Trigonal La5As4P from first principles

La5As4P was modelled from La5As4Bi (R-3m; itself a constructed crystal) by replacing Bi by P.

The geometry is from r2SCAN (VASP, 450 eV cutoff) under symmetry constraints. Single-point runs followed with TPSS (VASP). Values from PBEsol (VASP) and the machine-learned potential SevenNet-l3i5 follow a separate relaxation.

Computing times, on virtual CPUs of a shared Intel Xeon server
Method | k-points | One run
r2SCAN (VASP) | 8×8×8 | 4.2 min on 16 CPUs
PBEsol (VASP) | 8×8×8 | 2.5 min on 8 CPUs
TPSS (VASP) | 8×8×8 | 42 min on 4 CPUs
MS0 (VASP) | 8×8×8 | 7.8 min on 4 CPUs
HSE06 (VASP) | 8×8×8 | 3 h on 16 CPUs
SevenNet-l3i5 | n/a | under 1 s on 1 CPU
One run is the wall time to compute the 10-atom cell from scratch, at fixed geometry with those k-points, plus any analysis of its bands, orbitals and charges, which differs between methods. HSE06 (VASP) takes its exact exchange from every second k-point along each axis.

The formation energy's elemental references include orthorhombic P. The density of states is a broadened average over interpolated bands, and can be 20% or more from the value at the Fermi level itself.

Property | r2SCAN | PBEsol | SevenNet-l3i5 | TPSS
Band gap (eV) | 0.06 | 0.00 | n/a | 0.00
Formation energy (eV/atom) | −1.852 | −1.542 | −1.607 | n/a
Volume per atom (Å³) | 29.38 | 28.15 | 29.22 | n/a
Bulk modulus (GPa) | n/a | n/a | 66 | n/a
Density of states at E_F (states/eV per atom) | n/a | 0.13 | n/a | 0.10

At 0 K, SevenNet-l3i5 finds no imaginary vibration in a supercell of 40 atoms.

data_La5As4P
_symmetry_space_group_name_H-M 'R-3m'
_symmetry_Int_Tables_number 166
_cell_length_a 4.364
_cell_length_b 4.364
_cell_length_c 53.444
_cell_angle_alpha 90
_cell_angle_beta 90
_cell_angle_gamma 120
loop_
_atom_site_label
_atom_site_fract_x
_atom_site_fract_y
_atom_site_fract_z
As1 0 0 0.1008
As2 0 0 0.2997
La1 0 0 0
La2 0 0 0.1989
La3 0 0 0.4005
P1 0 0 0.5